Relaxed structures from a DFT study of the MnP-type NiSi(010) / 12.3 N atoms per nm² / MnP-type NiSi(010) junction

They can include metastable forms and reference structures, such as a clean host or a free molecule. Learned potentials proposed many of the starting structures, and made any amorphous part.

The stack (N7Ni56Si56), relaxed in r2SCAN under constraints:
119
Lattice="7.5598 0 0 0.6486 7.5319 0 0 0 38" pbc="T T F"
Si 1.579 0.156 6.5
Si 6.043 0.783 6.5
Ni 2.607 2.285 6.5
Ni 0.377 3.708 6.5
Si 5.684 3.922 6.5
Si 2.587 4.549 6.5
Ni 6.711 6.051 6.5
Ni 4.482 7.474 6.5
Ni 0 0 8.172
Si 4.124 1.502 8.172
Si 1.027 2.13 8.172
Ni 6.333 2.343 8.172
Ni 4.104 3.766 8.172
Si 0.668 5.268 8.172
Si 5.132 5.896 8.172
Ni 2.878 6.109 8.172
Si 1.579 0.156 9.844
Si 6.043 0.783 9.844
Ni 2.607 2.285 9.844
Ni 0.377 3.708 9.844
Si 5.684 3.922 9.844
Si 2.587 4.549 9.844
Ni 6.711 6.051 9.844
Ni 4.482 7.474 9.844
Ni 7.55 0.014 11.499
Si 4.118 1.503 11.515
Si 1.024 2.13 11.508
Ni 6.31 2.35 11.515
Ni 4.108 3.763 11.502
Si 0.675 5.287 11.499
Si 5.139 5.887 11.518
Ni 2.885 6.102 11.511
Si 1.6 0.194 13.123
Ni 0.358 3.712 13.094
Si 6.022 0.792 13.19
Ni 2.608 2.263 13.198
Si 5.633 3.941 13.249
Si 2.617 4.497 13.167
Ni 6.713 6.041 13.173
Ni 4.512 7.472 13.158
Ni 2.886 6.141 14.613
Ni 6.292 2.381 14.742
Ni 0.649 7.52 14.694
Si 0.951 2.162 14.83
Si 0.751 5.202 14.788
Si 4.24 1.45 14.906
Ni 4.076 3.83 14.937
Si 5.196 5.831 14.937
Ni 2.704 2.237 16.267
Ni 6.959 6.177 16.348
Ni 4.178 7.266 16.348
Ni 0.438 3.737 16.387
Si 1.327 0.358 16.488
Ni 2.038 5.576 16.764
Si 3.471 4.065 17.476
N 0.693 0.857 18.035
Si 3.942 1.238 17.969
N 5.559 1.649 18.303
N 4.984 4.435 18.284
N 2.857 2.56 18.394
N 6.921 6.388 18.36
N 4.269 7.148 18.374
N 7.681 3.552 18.461
Si 0.743 5.24 18.575
Si 6.767 0.489 18.817
Si 5.985 3.199 18.932
Si 1.216 2.219 19.006
Si 5.332 5.971 19.056
Ni 2.846 6.123 19.237
Ni 7.609 1.186 20.803
Ni 1.147 5.669 20.81
Si 2.732 4.251 21.105
Ni 2.41 2.004 21.233
Si 5.694 3.367 21.243
Ni 4.471 6.764 21.159
Si 2.4 7.371 21.222
Si 5.814 0.152 21.363
Ni 0.397 3.43 21.391
Ni 6.492 5.459 21.412
Si 3.92 0.992 22.775
Ni 3.973 3.275 22.802
Ni 6.189 1.862 22.918
Ni 8.127 7.14 22.895
Si 0.913 1.759 22.952
Si 0.57 4.889 23.005
Si 4.955 5.375 22.982
Ni 2.765 5.713 22.958
Si 5.912 0.321 24.575
Ni 2.51 1.837 24.573
Ni 7.811 3.263 24.608
Si 5.531 3.425 24.556
Si 2.488 4.099 24.572
Ni 6.568 5.593 24.582
Ni 4.356 7.039 24.587
Si 2.103 7.278 24.59
Si 3.998 1.058 26.254
Si 0.901 1.686 26.254
Ni 6.208 1.899 26.254
Ni 3.978 3.322 26.254
Si 0.542 4.824 26.254
Si 5.006 5.452 26.254
Ni 2.752 5.665 26.254
Ni 8.082 7.088 26.254
Si 5.917 0.339 27.926
Ni 2.481 1.841 27.926
Ni 7.811 3.264 27.926
Si 5.558 3.478 27.926
Si 2.461 4.105 27.926
Ni 6.585 5.607 27.926
Ni 4.356 7.03 27.926
Si 2.102 7.244 27.926
Si 3.998 1.058 29.598
Si 0.901 1.686 29.598
Ni 6.208 1.899 29.598
Ni 3.978 3.322 29.598
Si 0.542 4.824 29.598
Si 5.006 5.452 29.598
Ni 2.752 5.665 29.598
Ni 8.082 7.088 29.598

The stack (N7Ni56Si56), relaxed in r2SCAN under constraints:
119
Lattice="7.5598 0 0 0.6486 7.5319 0 0 0 38" pbc="T T F"
Si 1.579 0.156 6.5
Si 6.043 0.783 6.5
Ni 2.607 2.285 6.5
Ni 0.377 3.708 6.5
Si 5.684 3.922 6.5
Si 2.587 4.549 6.5
Ni 6.711 6.051 6.5
Ni 4.482 7.474 6.5
Ni 0 0 8.172
Si 4.124 1.502 8.172
Si 1.027 2.13 8.172
Ni 6.333 2.343 8.172
Ni 4.104 3.766 8.172
Si 0.668 5.268 8.172
Si 5.132 5.896 8.172
Ni 2.878 6.109 8.172
Si 1.579 0.156 9.844
Si 6.043 0.783 9.844
Ni 2.607 2.285 9.844
Ni 0.377 3.708 9.844
Si 5.684 3.922 9.844
Si 2.587 4.549 9.844
Ni 6.711 6.051 9.844
Ni 4.482 7.474 9.844
Si 4.171 1.476 11.481
Si 0.973 2.158 11.472
Ni 6.318 2.357 11.536
Ni 4.13 3.78 11.469
Ni 8.191 7.529 11.497
Si 0.599 5.254 11.576
Si 5.156 5.895 11.55
Ni 2.861 6.098 11.564
Ni 2.647 2.303 12.93
Si 1.607 0.264 13.107
Si 2.534 4.489 13.126
Si 6.027 0.747 13.159
Si 5.676 3.934 13.2
Ni 4.497 7.462 13.166
Ni 0.394 3.712 13.362
Ni 6.674 5.998 13.356
Ni 2.836 6.126 14.57
Ni 0.058 0.103 14.656
Si 3.9 1.552 14.737
Ni 4.055 3.775 14.749
Ni 6.189 2.358 14.758
Si 0.96 2.109 14.931
Si 0.708 5.395 14.963
Si 4.987 5.786 15.047
Ni 5.409 0.091 15.414
N 2.506 1.899 15.74
N 0.8 5.26 16.727
Si 2.515 5.715 16.793
Ni 7.203 1.956 16.903
Si 4.686 3.438 17.071
Si 2.531 1.316 17.34
Ni 5.006 6.24 17.318
Si 5.489 0.637 17.628
N 3.598 4.649 17.639
N 3.081 7.154 17.711
N 4.152 1.866 17.78
N 6.259 3.596 17.889
Si 7.008 5.23 17.87
N 1.178 2.049 18.101
Ni 7.344 0.958 19.123
Ni 2.905 4.541 19.543
Si 2.739 6.798 19.465
Ni 6.143 6.881 19.518
Si 1.794 2.561 19.625
Si 6.2 2.939 19.583
Ni 0.67 5.933 19.715
Ni 4.055 2.166 19.77
Ni 2.38 0.855 21.14
Si 4.402 3.894 21.124
Ni 4.305 6.142 21.147
Si 0.085 0.096 21.188
Si 4.722 0.625 21.205
Si 1.305 4.427 21.184
Ni 6.566 4.665 21.182
Ni 0.228 2.364 21.253
Ni 4.079 2.275 22.795
Si 6.263 3.131 22.84
Ni 0.604 6.017 22.817
Si 5.897 6.241 22.8
Si 2.8 6.869 22.814
Ni 6.277 0.865 22.915
Si 1.83 2.484 22.852
Ni 2.862 4.604 22.881
Si 0.262 0.048 24.49
Si 4.682 0.691 24.517
Ni 2.447 0.904 24.505
Ni 0.229 2.332 24.519
Si 4.359 3.815 24.501
Si 1.249 4.457 24.509
Ni 6.555 4.68 24.505
Ni 4.327 6.092 24.507
Ni 6.29 0.846 26.173
Ni 4.061 2.269 26.173
Si 1.807 2.482 26.173
Si 6.27 3.11 26.173
Ni 2.834 4.612 26.173
Ni 0.605 6.035 26.173
Si 5.911 6.248 26.173
Si 2.815 6.876 26.173
Si 0.247 0.063 27.845
Si 4.71 0.69 27.845
Ni 2.457 0.904 27.845
Ni 0.228 2.327 27.845
Si 4.351 3.829 27.845
Si 1.255 4.456 27.845
Ni 6.561 4.67 27.845
Ni 4.332 6.093 27.845
Ni 6.29 0.846 29.517
Ni 4.061 2.269 29.517
Si 1.807 2.482 29.517
Si 6.27 3.11 29.517
Ni 2.834 4.612 29.517
Ni 0.605 6.035 29.517
Si 5.911 6.248 29.517
Si 2.815 6.876 29.517

The stack (N7Ni59Si59), relaxed in r2SCAN under constraints:
125
Lattice="7.5598 0 0 0.6486 7.5319 0 0 0 38" pbc="T T F"
Si 1.579 0.156 6.5
Si 6.043 0.783 6.5
Ni 2.607 2.285 6.5
Ni 0.377 3.708 6.5
Si 5.684 3.922 6.5
Si 2.587 4.549 6.5
Ni 6.711 6.051 6.5
Ni 4.482 7.474 6.5
Ni 0 0 8.172
Si 4.124 1.502 8.172
Si 1.027 2.13 8.172
Ni 6.333 2.343 8.172
Ni 4.104 3.766 8.172
Si 0.668 5.268 8.172
Si 5.132 5.896 8.172
Ni 2.878 6.109 8.172
Si 1.579 0.156 9.844
Si 6.043 0.783 9.844
Ni 2.607 2.285 9.844
Ni 0.377 3.708 9.844
Si 5.684 3.922 9.844
Si 2.587 4.549 9.844
Ni 6.711 6.051 9.844
Ni 4.482 7.474 9.844
Ni 0.009 0.002 11.513
Si 4.129 1.522 11.498
Si 1.033 2.136 11.524
Ni 6.334 2.351 11.527
Ni 4.083 3.774 11.498
Si 0.689 5.257 11.522
Si 5.112 5.878 11.483
Ni 2.872 6.107 11.508
Ni 6.684 6.042 13.124
Ni 4.496 7.472 13.121
Si 1.628 0.126 13.177
Si 6.043 0.763 13.172
Ni 2.634 2.278 13.182
Ni 0.391 3.736 13.2
Si 5.623 3.959 13.18
Si 2.589 4.545 13.233
Ni 6.341 2.413 14.659
Ni 0.676 7.472 14.682
Si 4.229 1.491 14.839
Si 1.022 2.082 14.825
Si 5.079 5.96 14.824
Ni 2.804 6.038 14.946
Ni 4.114 3.83 15.012
Si 7.794 5.231 15.004
Si 1.487 0.281 16.421
Ni 2.72 2.17 16.527
Ni 7.789 3.422 16.498
Si 2.329 4.377 16.479
Ni 4.563 7.528 16.476
Ni 6.526 0.932 16.682
Ni 6.053 5.12 16.667
Si 5.434 2.923 16.756
Ni 0.773 6.177 17.016
N 4.992 6.213 17.827
N 2.231 4.984 18.167
Si 6.434 7.134 18.297
Ni 4.849 1.777 18.568
Si 2.578 1.377 18.743
Si 0.8 3.963 18.661
Si 3.663 5.807 18.82
N 1.165 2.296 19.385
N 3.075 7.298 19.489
N 4.375 4.693 19.901
N 7.392 4.771 19.926
N 5.978 2.396 20.187
Si 7.429 1.407 20.365
Ni 7.271 6.758 20.394
Si 5.894 4.131 20.576
Ni 4.776 1.108 21.022
Ni 2.35 2.458 21.105
Si 2.703 0.172 21.169
Si 3.368 4.464 21.297
Ni 1.193 4.866 21.263
Si 5.51 6.812 22.302
Ni 0.935 0.925 22.521
Si 8.088 6.471 22.638
Ni 6.319 2.413 22.655
Si 4.008 2.53 22.682
Si 0.905 3.178 22.708
Ni 2.822 6.153 22.707
Ni 5.064 4.654 22.775
Ni 4.677 0.972 24.248
Si 2.477 0.175 24.302
Si 6.942 0.826 24.254
Si 6.587 3.921 24.323
Si 3.442 4.531 24.346
Ni 1.194 4.798 24.295
Ni 6.547 6.207 24.339
Ni 2.432 2.418 24.38
Si 5.022 6.989 25.947
Ni 0.949 0.946 25.972
Ni 6.293 2.355 25.986
Si 4.053 2.556 25.981
Si 0.917 3.218 25.973
Ni 5.054 4.709 25.966
Ni 2.818 6.135 25.971
Si 0.572 6.371 25.976
Si 2.464 0.163 27.638
Si 6.928 0.791 27.638
Ni 4.674 1.004 27.638
Ni 2.445 2.427 27.638
Si 6.568 3.929 27.638
Si 3.472 4.557 27.638
Ni 1.218 4.77 27.638
Ni 6.549 6.193 27.638
Ni 0.947 0.946 29.31
Ni 6.278 2.369 29.31
Si 4.024 2.583 29.31
Si 0.928 3.21 29.31
Ni 5.051 4.712 29.31
Ni 2.822 6.135 29.31
Si 0.568 6.349 29.31
Si 5.032 6.976 29.31
Si 2.464 0.163 30.982
Si 6.928 0.791 30.982
Ni 4.674 1.004 30.982
Ni 2.445 2.427 30.982
Si 6.568 3.929 30.982
Si 3.472 4.557 30.982
Ni 1.218 4.77 30.982
Ni 6.549 6.193 30.982

The stack (N7Ni55Si55), relaxed in r2SCAN under constraints:
117
Lattice="7.5598 0 0 0.6486 7.5319 0 0 0 38" pbc="T T F"
Si 1.579 0.156 6.5
Si 6.043 0.783 6.5
Ni 2.607 2.285 6.5
Ni 0.377 3.708 6.5
Si 5.684 3.922 6.5
Si 2.587 4.549 6.5
Ni 6.711 6.051 6.5
Ni 4.482 7.474 6.5
Ni 0 0 8.172
Si 4.124 1.502 8.172
Si 1.027 2.13 8.172
Ni 6.333 2.343 8.172
Ni 4.104 3.766 8.172
Si 0.668 5.268 8.172
Si 5.132 5.896 8.172
Ni 2.878 6.109 8.172
Si 1.579 0.156 9.844
Si 6.043 0.783 9.844
Ni 2.607 2.285 9.844
Ni 0.377 3.708 9.844
Si 5.684 3.922 9.844
Si 2.587 4.549 9.844
Ni 6.711 6.051 9.844
Ni 4.482 7.474 9.844
Ni 7.553 0.013 11.513
Si 1.018 2.182 11.532
Ni 6.324 2.343 11.511
Ni 4.098 3.753 11.473
Si 0.666 5.271 11.541
Si 5.128 5.93 11.528
Ni 2.88 6.095 11.516
Si 4.112 1.456 11.563
Si 1.634 0.129 13.086
Ni 2.623 2.296 13.092
Si 5.638 3.93 13.126
Si 6.011 0.76 13.155
Si 2.602 4.517 13.183
Ni 6.709 6.048 13.205
Ni 0.349 3.802 13.252
Ni 4.568 7.429 13.329
Ni 0.01 0.117 14.712
Ni 6.246 2.35 14.689
Si 0.879 2.306 14.8
Ni 4.141 3.633 14.826
Ni 2.948 6.044 14.772
Si 5.174 5.677 14.865
Ni 2.383 0.844 15.085
Si 7.724 5.43 15.241
Si 4.383 1.387 15.499
Ni 1.905 4.072 15.598
Ni 5.951 4.376 16.593
Si 6.681 1.151 16.712
Si 3.686 4.976 16.876
N 5.038 0.675 16.988
Si 1.856 0.383 17.121
N 6.971 2.683 17.505
Si 1.067 3.283 17.522
N 0.807 7.494 17.625
Si 7.6 5.849 17.757
N 3.52 6.638 17.79
N 2.075 1.913 18.149
Si 5.069 7.304 18.368
N 1.024 4.683 18.561
N 6.071 5.914 18.565
Ni 4.726 4.353 18.95
Ni 5.911 2.145 19.09
Si 3.54 2.392 19.111
Ni 2.518 5.771 19.249
Ni 0.713 0.914 19.404
Ni 4.335 0.745 20.482
Ni 0.89 4.501 20.573
Ni 6.164 5.933 20.599
Si 6.559 0.489 20.664
Si 6.297 3.657 20.671
Si 3.215 4.262 20.732
Si 2.876 7.386 20.719
Ni 2.205 2.154 20.947
Si 7.8 6.023 22.214
Ni 0.619 0.673 22.279
Ni 5.998 2.086 22.349
Si 0.602 2.997 22.274
Si 4.773 6.732 22.278
Si 3.809 2.323 22.402
Ni 4.781 4.453 22.378
Ni 2.513 5.867 22.368
Ni 2.139 2.173 23.947
Si 6.652 0.495 23.972
Ni 4.395 0.725 24.01
Si 6.294 3.667 24.005
Si 3.16 4.296 24.002
Ni 0.901 4.519 23.995
Ni 6.257 5.932 23.982
Si 2.811 7.447 23.972
Ni 0.65 0.676 25.649
Ni 5.981 2.099 25.649
Si 3.727 2.312 25.649
Si 0.631 2.94 25.649
Ni 4.754 4.442 25.649
Ni 2.525 5.865 25.649
Si 7.831 6.078 25.649
Si 4.735 6.706 25.649
Si 6.631 0.52 27.321
Ni 4.377 0.734 27.321
Ni 2.148 2.157 27.321
Si 6.271 3.659 27.321
Si 3.175 4.286 27.321
Ni 0.921 4.5 27.321
Ni 6.252 5.923 27.321
Si 2.816 7.425 27.321
Ni 0.65 0.676 28.993
Ni 5.981 2.099 28.993
Si 3.727 2.312 28.993
Si 0.631 2.94 28.993
Ni 4.754 4.442 28.993
Ni 2.525 5.865 28.993
Si 7.831 6.078 28.993
Si 4.735 6.706 28.993

The stack (N7Ni58Si58), relaxed in r2SCAN under constraints:
123
Lattice="7.5598 0 0 0.6486 7.5319 0 0 0 38" pbc="T T F"
Si 1.579 0.156 6.5
Si 6.043 0.783 6.5
Ni 2.607 2.285 6.5
Ni 0.377 3.708 6.5
Si 5.684 3.922 6.5
Si 2.587 4.549 6.5
Ni 6.711 6.051 6.5
Ni 4.482 7.474 6.5
Ni 0 0 8.172
Si 4.124 1.502 8.172
Si 1.027 2.13 8.172
Ni 6.333 2.343 8.172
Ni 4.104 3.766 8.172
Si 0.668 5.268 8.172
Si 5.132 5.896 8.172
Ni 2.878 6.109 8.172
Si 1.579 0.156 9.844
Si 6.043 0.783 9.844
Ni 2.607 2.285 9.844
Ni 0.377 3.708 9.844
Si 5.684 3.922 9.844
Si 2.587 4.549 9.844
Ni 6.711 6.051 9.844
Ni 4.482 7.474 9.844
Si 4.162 1.504 11.504
Si 0.957 2.086 11.455
Ni 6.309 2.38 11.522
Ni 4.122 3.783 11.517
Si 0.682 5.245 11.513
Si 5.148 5.93 11.544
Ni 2.883 6.094 11.53
Ni 8.183 7.514 11.495
Ni 2.547 2.231 13.011
Ni 3.905 0 13.203
Si 1.541 0.102 13.162
Ni 0.367 3.68 13.196
Si 2.597 4.458 13.164
Ni 6.797 6.083 13.17
Si 6.109 0.859 13.259
Si 5.672 4.021 13.264
Si 4.099 2.049 14.617
Ni 2.859 5.992 14.683
Ni 7.544 0.05 14.911
Ni 6.337 2.476 14.944
Si 5.302 6.068 14.868
Si 1.137 2.383 14.987
Si 0.775 5.125 14.971
Ni 2.474 0.666 15.205
Ni 4.259 4.132 15.173
Ni 5.061 0.505 15.829
Ni 2.967 2.554 16.582
Ni 7.165 6.046 16.646
Ni 0.313 3.476 16.741
Si 5.798 4.257 16.714
Ni 4.177 6.366 16.809
Si 1.958 7.075 16.769
Si 6.929 1.309 16.861
Ni 2.208 4.915 17.017
Si 4.151 0.782 17.996
N 0.701 0.634 18.093
Si 3.546 3.778 18.428
N 5.841 1.307 18.475
N 5.336 4.029 18.501
N 3.088 2.052 18.65
N 7.114 6.053 18.718
N 4.463 6.777 18.733
N 0.357 3.213 18.84
Si 0.939 4.917 18.948
Si 6.974 0.099 19.246
Si 1.435 1.822 19.304
Si 6.253 2.795 19.4
Si 5.531 5.633 19.494
Ni 3.061 5.584 19.667
Ni 0.153 0.949 21.08
Ni 1.212 5.401 21.199
Si 2.864 3.951 21.312
Ni 2.503 1.715 21.541
Si 2.477 7.09 21.468
Si 5.738 3.1 21.613
Ni 4.56 6.593 21.577
Ni 6.514 5.204 21.656
Si 6.559 7.45 21.728
Ni 0.457 3.174 21.755
Si 4.005 0.757 23.145
Ni 4.027 3.026 23.134
Ni 0.656 6.895 23.214
Si 1.019 1.496 23.274
Ni 6.297 1.61 23.255
Si 0.628 4.649 23.343
Si 5.031 5.12 23.316
Ni 2.84 5.442 23.252
Si 5.999 0.061 24.908
Ni 2.586 1.583 24.912
Ni 0.328 3.006 24.929
Si 5.605 3.169 24.891
Si 2.564 3.851 24.895
Ni 6.641 5.333 24.926
Ni 4.433 6.778 24.923
Si 2.184 7.008 24.914
Si 4.07 0.797 26.588
Si 0.974 1.424 26.588
Ni 6.28 1.638 26.588
Ni 4.051 3.061 26.588
Si 0.615 4.563 26.588
Si 5.078 5.19 26.588
Ni 2.825 5.404 26.588
Ni 0.595 6.827 26.588
Si 5.99 0.078 28.26
Ni 2.553 1.58 28.26
Ni 0.324 3.003 28.26
Si 5.63 3.216 28.26
Si 2.534 3.844 28.26
Ni 6.658 5.346 28.26
Ni 4.428 6.769 28.26
Si 2.175 6.982 28.26
Si 4.07 0.797 29.932
Si 0.974 1.424 29.932
Ni 6.28 1.638 29.932
Ni 4.051 3.061 29.932
Si 0.615 4.563 29.932
Si 5.078 5.19 29.932
Ni 2.825 5.404 29.932
Ni 0.595 6.827 29.932

One of the parted halves (NNi26Si24), relaxed in r2SCAN with the first 24 atoms held:
51
Lattice="7.5598 0 0 0.6486 7.5319 0 0 0 38" pbc="T T F"
Si 1.579 0.156 6.5
Si 6.043 0.783 6.5
Ni 2.607 2.285 6.5
Ni 0.377 3.708 6.5
Si 5.684 3.922 6.5
Si 2.587 4.549 6.5
Ni 6.711 6.051 6.5
Ni 4.482 7.474 6.5
Ni 0 0 8.172
Si 4.124 1.502 8.172
Si 1.027 2.13 8.172
Ni 6.333 2.343 8.172
Ni 4.104 3.766 8.172
Si 0.668 5.268 8.172
Si 5.132 5.896 8.172
Ni 2.878 6.109 8.172
Si 1.579 0.156 9.844
Si 6.043 0.783 9.844
Ni 2.607 2.285 9.844
Ni 0.377 3.708 9.844
Si 5.684 3.922 9.844
Si 2.587 4.549 9.844
Ni 6.711 6.051 9.844
Ni 4.482 7.474 9.844
Ni 0.003 0.007 11.497
Si 4.065 1.518 11.525
Si 1.041 2.166 11.549
Ni 6.325 2.345 11.474
Ni 4.098 3.776 11.532
Si 0.686 5.275 11.532
Si 5.148 5.9 11.54
Ni 2.884 6.113 11.502
Si 1.582 0.199 13.144
Si 5.941 0.73 13.062
Si 5.753 3.935 13.111
Ni 4.463 7.459 13.125
Ni 0.437 3.725 13.159
Si 2.635 4.584 13.221
Ni 6.726 6.03 13.224
Ni 2.593 2.282 13.29
Ni 7.483 0.139 14.585
Ni 6.152 2.236 14.629
Ni 4.258 3.815 14.773
Ni 2.933 6.217 14.765
Si 4.091 1.49 14.916
Si 0.782 2.107 14.942
Si 0.833 5.581 14.959
Si 5.207 5.945 15.114
Ni 1.995 3.801 15.338
Ni 6.677 4.388 15.265
N 4.38 7.406 15.454

One of the parted halves (N6Ni31Si33), relaxed in r2SCAN with the first 24 atoms held:
70
Lattice="7.5598 0 0 0.6486 7.5319 0 0 0 38" pbc="T T F"
Ni 5.424 1.321 26.382
Si 3.171 1.535 26.382
Si 7.634 2.162 26.382
Ni 4.198 3.664 26.382
Ni 1.969 5.087 26.382
Si 7.275 5.3 26.382
Si 4.179 5.928 26.382
Ni 0.742 7.43 26.382
Ni 1.591 1.379 28.054
Si 5.715 2.881 28.054
Si 2.619 3.509 28.054
Ni 0.365 3.722 28.054
Ni 5.695 5.145 28.054
Si 2.259 6.647 28.054
Si 6.723 7.274 28.054
Ni 4.469 7.488 28.054
Ni 5.424 1.321 29.726
Si 3.171 1.535 29.726
Si 7.634 2.162 29.726
Ni 4.198 3.664 29.726
Ni 1.969 5.087 29.726
Si 7.275 5.3 29.726
Si 4.179 5.928 29.726
Ni 0.742 7.43 29.726
N 5.614 0.97 16.967
N 1.559 7.407 17.155
N 6.751 5.723 17.308
N 4.509 3.657 17.517
Si 7.435 7.307 17.497
N 1.821 4.587 17.605
Ni 4.776 5.682 17.589
Si 2.641 6.142 17.573
Si 4.178 0.308 17.865
Ni 1.991 1.238 17.92
Si 5.663 2.451 17.894
Si 2.881 3.222 17.85
N 7.259 2.993 18.176
Si 7.728 4.626 18.218
Ni 6.438 6.267 19.355
Ni 0.208 0.037 19.695
Ni 1.965 5.161 19.712
Si 3.12 1.555 19.796
Si 7.516 2.217 19.78
Ni 4.198 3.571 19.8
Si 4.164 5.812 19.837
Ni 5.356 1.256 19.885
Si 2.237 6.659 21.34
Ni 1.573 1.4 21.393
Si 5.732 2.936 21.409
Si 2.585 3.554 21.373
Ni 0.352 3.747 21.398
Si 6.793 7.182 21.378
Ni 4.457 7.458 21.431
Ni 5.647 5.142 21.465
Ni 5.436 1.309 22.981
Si 3.161 1.555 23.035
Si 7.274 5.306 23.043
Si 7.646 2.175 23.054
Ni 4.18 3.656 23.088
Ni 1.962 5.092 23.061
Si 4.151 5.912 23.069
Ni 0.761 7.434 23.053
Ni 1.587 1.381 24.724
Si 5.715 2.861 24.697
Si 2.604 3.502 24.729
Ni 0.357 3.726 24.726
Ni 5.695 5.141 24.72
Si 2.265 6.649 24.718
Si 6.721 7.281 24.709
Ni 4.468 7.497 24.699

One of the parted halves (N7Ni31Si33), relaxed in r2SCAN with the first 24 atoms held:
71
Lattice="7.5598 0 0 0.6486 7.5319 0 0 0 38" pbc="T T F"
Ni 5.424 1.321 26.382
Si 3.171 1.535 26.382
Si 7.634 2.162 26.382
Ni 4.198 3.664 26.382
Ni 1.969 5.087 26.382
Si 7.275 5.3 26.382
Si 4.179 5.928 26.382
Ni 0.742 7.43 26.382
Ni 1.591 1.379 28.054
Si 5.715 2.881 28.054
Si 2.619 3.509 28.054
Ni 0.365 3.722 28.054
Ni 5.695 5.145 28.054
Si 2.259 6.647 28.054
Si 6.723 7.274 28.054
Ni 4.469 7.488 28.054
Ni 5.424 1.321 29.726
Si 3.171 1.535 29.726
Si 7.634 2.162 29.726
Ni 4.198 3.664 29.726
Ni 1.969 5.087 29.726
Si 7.275 5.3 29.726
Si 4.179 5.928 29.726
Ni 0.742 7.43 29.726
N 2.912 1.681 16.724
Si 4.011 0.411 16.824
N 5.631 1.03 17.003
N 1.479 7.335 17.242
Ni 4.739 5.822 17.393
N 6.698 5.762 17.365
N 1.837 4.515 17.535
Si 2.938 3.132 17.622
N 4.534 3.772 17.603
Si 2.594 6.112 17.597
Si 7.386 7.334 17.617
Si 5.637 2.501 17.968
N 7.259 2.994 18.139
Si 7.744 4.61 18.138
Ni 1.707 1.255 18.206
Ni 6.449 6.125 19.384
Si 7.6 2.224 19.733
Ni 1.986 5.137 19.693
Si 4.174 5.862 19.731
Ni 0.141 0.024 19.795
Si 3.152 1.577 19.839
Ni 4.235 3.581 19.767
Ni 5.417 1.3 19.958
Si 2.24 6.624 21.34
Ni 1.589 1.378 21.444
Si 5.759 2.97 21.402
Si 2.617 3.559 21.362
Ni 0.377 3.756 21.383
Si 6.765 7.162 21.398
Ni 4.45 7.453 21.37
Ni 5.625 5.157 21.482
Ni 5.447 1.318 22.968
Si 3.19 1.55 23.035
Si 7.648 2.185 23.043
Si 7.277 5.294 23.044
Ni 4.186 3.664 23.103
Ni 1.966 5.085 23.067
Si 4.146 5.933 23.06
Ni 0.759 7.431 23.054
Ni 1.593 1.382 24.708
Si 5.719 2.862 24.696
Si 2.606 3.504 24.733
Ni 0.358 3.726 24.732
Ni 5.695 5.145 24.717
Si 2.264 6.65 24.719
Si 6.721 7.286 24.703
Ni 4.469 7.499 24.714

One of the parted halves (N7Ni28Si31), relaxed in r2SCAN with the first 24 atoms held:
66
Lattice="7.5598 0 0 0.6486 7.5319 0 0 0 38" pbc="T T F"
Si 1.579 0.156 6.5
Si 6.043 0.783 6.5
Ni 2.607 2.285 6.5
Ni 0.377 3.708 6.5
Si 5.684 3.922 6.5
Si 2.587 4.549 6.5
Ni 6.711 6.051 6.5
Ni 4.482 7.474 6.5
Ni 0 0 8.172
Si 4.124 1.502 8.172
Si 1.027 2.13 8.172
Ni 6.333 2.343 8.172
Ni 4.104 3.766 8.172
Si 0.668 5.268 8.172
Si 5.132 5.896 8.172
Ni 2.878 6.109 8.172
Si 1.579 0.156 9.844
Si 6.043 0.783 9.844
Ni 2.607 2.285 9.844
Ni 0.377 3.708 9.844
Si 5.684 3.922 9.844
Si 2.587 4.549 9.844
Ni 6.711 6.051 9.844
Ni 4.482 7.474 9.844
Ni 0.017 0.024 11.515
Si 4.124 1.47 11.524
Si 1.034 2.163 11.541
Ni 6.333 2.344 11.536
Ni 4.091 3.748 11.514
Si 0.661 5.278 11.519
Si 5.084 5.877 11.473
Ni 2.853 6.128 11.52
Si 6.063 0.727 13.129
Ni 6.655 6.007 13.072
Si 1.589 0.209 13.241
Ni 2.66 2.292 13.179
Ni 0.376 3.767 13.228
Si 5.679 3.918 13.171
Si 2.597 4.541 13.159
Ni 4.502 7.462 13.224
Si 0.92 2.151 14.707
Ni 6.244 2.283 14.736
Si 0.663 5.848 14.676
Ni 2.887 6.114 14.697
Ni 4.11 3.767 14.785
Si 4.089 1.48 14.931
Si 5.008 5.861 14.901
Ni 6.533 7.38 15.262
Ni 1.781 4.04 15.438
Ni 0.751 0.223 15.521
Ni 6.662 4.482 15.5
Si 3.537 3.847 17.126
Si 4.028 0.878 17.235
Si 6.138 2.766 17.233
Si 1.261 1.72 17.257
Ni 5.534 6.302 17.315
Si 2.632 6.62 17.319
Si 7.496 7.436 17.347
N 1.823 3.397 17.512
Si 0.657 4.692 17.481
N 6.58 4.387 17.59
N 4.523 2.509 17.749
N 3.806 5.439 17.694
N 2.45 0.657 17.937
N 7.211 1.575 17.935
N 1.081 6.221 18.045
